Relaxed structures: R-3m SrNiF6(11-20) on Pnma SnSe(100)

2 cells of SrNiF6(11-20) on 3 of SnSe(100), with [1-102] along [011]; the film is strained by +4.7% and +1.1% in the plane and −2.1% along its normal. The learned potential PET-MAD placed the film on the substrate, for up to three pairs of terminations. DFT then relaxed up to 6 Å on each side of the interface, with the rest of the substrate held and the rest of the film rigid, and the same atoms of each slab alone.

The interface (72 F, 12 Ni, 24 Se, 24 Sn and 12 Sr atoms), relaxed in r2SCAN+rVV10:
144
Lattice="4.1122 4.6081 0 -8.2244 4.6081 0 0 0 56" pbc="T T F"
Sn -5.156 4.126 6.694
Sn -1.044 4.126 6.694
Sn 3.068 4.126 6.694
Se -3.1 2.27 6.999
Se 1.012 2.27 6.999
Se -3.1 6.878 6.999
Se -5.158 4.575 9.396
Se -1.045 4.575 9.396
Se 3.067 4.575 9.396
Sn -3.103 1.81 9.699
Sn 1.01 1.81 9.699
Sn -3.103 6.418 9.699
Sn -1.028 2.869 12.458
Sn -5.14 7.477 12.458
Sn -1.028 7.477 12.458
Se -7.196 4.697 12.794
Se -3.084 4.697 12.794
Se 1.028 4.697 12.794
Se -1.028 2.393 15.183
Se -5.14 7.001 15.183
Se -1.028 7.001 15.183
Sn -7.196 5.173 15.518
Sn -3.084 5.173 15.518
Sn 1.028 5.173 15.518
Sn -5.14 4.043 18.201
Sn -1.028 4.043 18.201
Sn 3.084 4.043 18.201
Se -3.084 2.216 18.537
Se 1.028 2.216 18.537
Se -3.084 6.824 18.537
Se -5.14 4.519 20.926
Se -1.028 4.52 20.926
Se 3.084 4.519 20.926
Sn -3.084 1.739 21.262
Sn 1.028 1.739 21.262
Sn -3.084 6.347 21.262
Sn -5.151 2.953 23.684
Sn -4.995 7.537 24.046
Se -7.11 4.738 24.204
Se -3.054 4.652 24.272
Sn -0.879 2.93 24.373
Se 1.21 4.698 24.448
Se -0.943 6.953 26.326
Se -4.936 7.049 26.698
Sn -2.95 5.36 26.984
Se -1.44 3.13 27.159
Sn 1.078 5.396 27.378
Sn -6.572 4.849 27.923
F -4.288 4.448 28.296
F -2.156 5.99 28.726
F -0.333 0.965 29.039
F -5.819 6.274 29.377
F -2.788 1.608 29.569
Ni -1.11 2.467 29.812
F 0.427 3.443 29.803
F -6.344 3.914 30.047
F -1.907 3.884 30.52
Ni -5.128 5.156 30.668
F -3.856 6.405 30.868
Sr 2.708 3.765 30.976
Sr -1.339 6.263 30.984
F -0.948 1.506 31.49
F -4.429 3.928 31.769
F -6.32 6.194 31.908
F 1.4 3.848 32.948
F 0.172 6.124 32.862
F -3.968 8.406 32.874
F -2.568 6.102 33.027
F -0.736 3.977 34.04
Sr 0.743 1.523 34.119
F -6.021 3.744 34.148
F -4.771 6.229 34.093
F -1.914 1.42 34.174
Ni 0.741 5 34.155
Ni -3.35 7.294 34.16
Sr -3.396 3.85 34.273
F 1.411 3.913 35.4
F 0.006 6.094 35.364
F -2.701 6.217 35.4
F -4.106 8.398 35.364
F -0.586 1.606 36.404
F -1.994 3.789 36.37
F -4.698 3.91 36.404
F -6.106 6.093 36.37
F -2.714 1.589 37.577
Ni -1.318 2.697 37.608
F 0.078 3.807 37.64
Sr 2.799 3.847 37.607
F -6.826 3.893 37.577
Ni -5.43 5.002 37.608
F -4.035 6.111 37.64
Sr -1.313 6.151 37.607
F -0.645 1.609 38.849
F -2.05 3.79 38.813
F -4.757 3.913 38.849
F -6.162 6.094 38.813
F 0.062 6.093 39.819
F -4.05 8.397 39.819
F 1.47 3.91 39.853
F -2.642 6.214 39.853
F -0.658 3.893 41.025
F -4.77 6.197 41.025
F -1.978 1.503 41.089
Sr 0.743 1.543 41.056
F -6.091 3.807 41.089
Sr -3.37 3.847 41.056
Ni 0.738 5.002 41.057
Ni -3.374 7.306 41.057
F 1.411 3.913 42.298
F 0.006 6.094 42.262
F -2.701 6.217 42.298
F -4.106 8.398 42.262
F -0.586 1.606 43.302
F -1.994 3.789 43.268
F -4.698 3.91 43.302
F -6.106 6.093 43.268
F -2.747 1.618 44.461
Ni -1.329 2.692 44.496
F -6.859 3.922 44.461
Ni -5.442 4.996 44.496
F 0.089 3.767 44.565
Sr 2.791 3.84 44.552
F -4.024 6.071 44.565
Sr -1.321 6.144 44.552
F -0.674 1.604 45.743
F -2.072 3.78 45.695
F -4.786 3.908 45.743
F -6.185 6.084 45.695
F 1.45 3.882 46.838
F 0.128 6.119 46.792
F -2.663 6.186 46.838
F -3.984 8.422 46.792
Sr 0.734 1.537 47.851
Sr -3.378 3.841 47.851
F -0.746 3.998 48.037
F -4.858 6.302 48.037
F -1.884 1.4 48.149
F -5.996 3.704 48.149
Ni 0.743 4.999 48.074
Ni -3.369 7.303 48.074
F 0.076 6.137 49.239
F -4.036 8.441 49.239
F 1.318 3.856 49.282
F -2.794 6.16 49.282

The strained slab of R-3m SrNiF6(11-20) alone (72 F, 12 Ni and 12 Sr atoms), relaxed in r2SCAN+rVV10:
96
Lattice="4.1122 4.6081 0 -8.2244 4.6081 0 0 0 33.6" pbc="T T F"
F -0.665 1.54 6.908
F -4.78 3.841 6.908
F -1.875 3.834 6.884
F -5.985 6.138 6.883
F -2.809 1.685 8.009
F -6.923 3.992 8.009
Ni -1.313 2.675 8.082
F 0.182 3.666 8.13
Ni -5.425 4.978 8.082
F -3.928 5.966 8.129
Sr 2.82 3.815 8.273
Sr -1.292 6.117 8.273
F -0.707 1.535 9.345
F -4.822 3.839 9.346
F -2.005 3.796 9.32
F -6.116 6.101 9.318
F 1.518 3.891 10.44
F 0.109 6.062 10.394
F -2.595 6.196 10.44
F -4.003 8.366 10.393
Sr 0.759 1.518 11.558
Sr -3.353 3.822 11.559
F -0.638 3.897 11.578
Ni 0.773 4.975 11.637
F -4.75 6.201 11.577
Ni -3.339 7.279 11.636
F -1.93 1.447 11.676
F -6.043 3.751 11.675
F 0.032 6.062 12.828
F -4.08 8.366 12.828
F 1.437 3.881 12.863
F -2.675 6.185 12.863
F -1.968 3.757 13.833
F -6.08 6.061 13.833
F -0.56 1.574 13.867
F -4.672 3.878 13.867
F -2.688 1.557 15.04
F -6.8 3.861 15.04
Ni -1.292 2.666 15.071
F 0.104 3.775 15.104
Sr 2.825 3.815 15.071
Ni -5.404 4.97 15.071
F -4.009 6.079 15.104
Sr -1.287 6.119 15.071
F -0.619 1.577 16.312
F -2.024 3.758 16.277
F -4.731 3.881 16.312
F -6.136 6.062 16.277
F 1.496 3.878 17.316
F 0.088 6.061 17.282
F -2.616 6.182 17.316
F -4.024 8.365 17.282
Sr 0.769 1.511 18.52
Sr -3.344 3.815 18.52
F -0.632 3.861 18.489
Ni 0.764 4.97 18.52
F -4.744 6.165 18.489
Ni -3.348 7.274 18.52
F -1.952 1.471 18.553
F -6.065 3.775 18.553
F 0.032 6.062 19.726
F -4.08 8.366 19.726
F 1.437 3.881 19.761
F -2.675 6.185 19.761
F -1.968 3.757 20.731
F -6.08 6.061 20.731
F -0.56 1.574 20.765
F -4.672 3.878 20.765
F -2.721 1.586 21.924
F -6.833 3.89 21.924
Ni -1.303 2.66 21.959
F 0.115 3.735 22.028
Sr 2.817 3.808 22.015
Ni -5.416 4.964 21.959
F -3.998 6.039 22.028
Sr -1.295 6.112 22.015
F -0.648 1.572 23.206
F -2.046 3.748 23.159
F -4.76 3.876 23.206
F -6.159 6.052 23.159
F 1.476 3.851 24.301
F 0.154 6.087 24.255
F -2.637 6.155 24.301
F -3.958 8.391 24.255
Sr 0.76 1.506 25.314
Sr -3.352 3.81 25.314
F -0.72 3.966 25.5
Ni 0.769 4.968 25.537
F -4.832 6.27 25.5
Ni -3.343 7.272 25.537
F -1.858 1.368 25.612
F -5.97 3.672 25.612
F 1.344 3.824 26.745
F -2.768 6.128 26.745
F 0.102 6.106 26.702
F -4.011 8.41 26.702
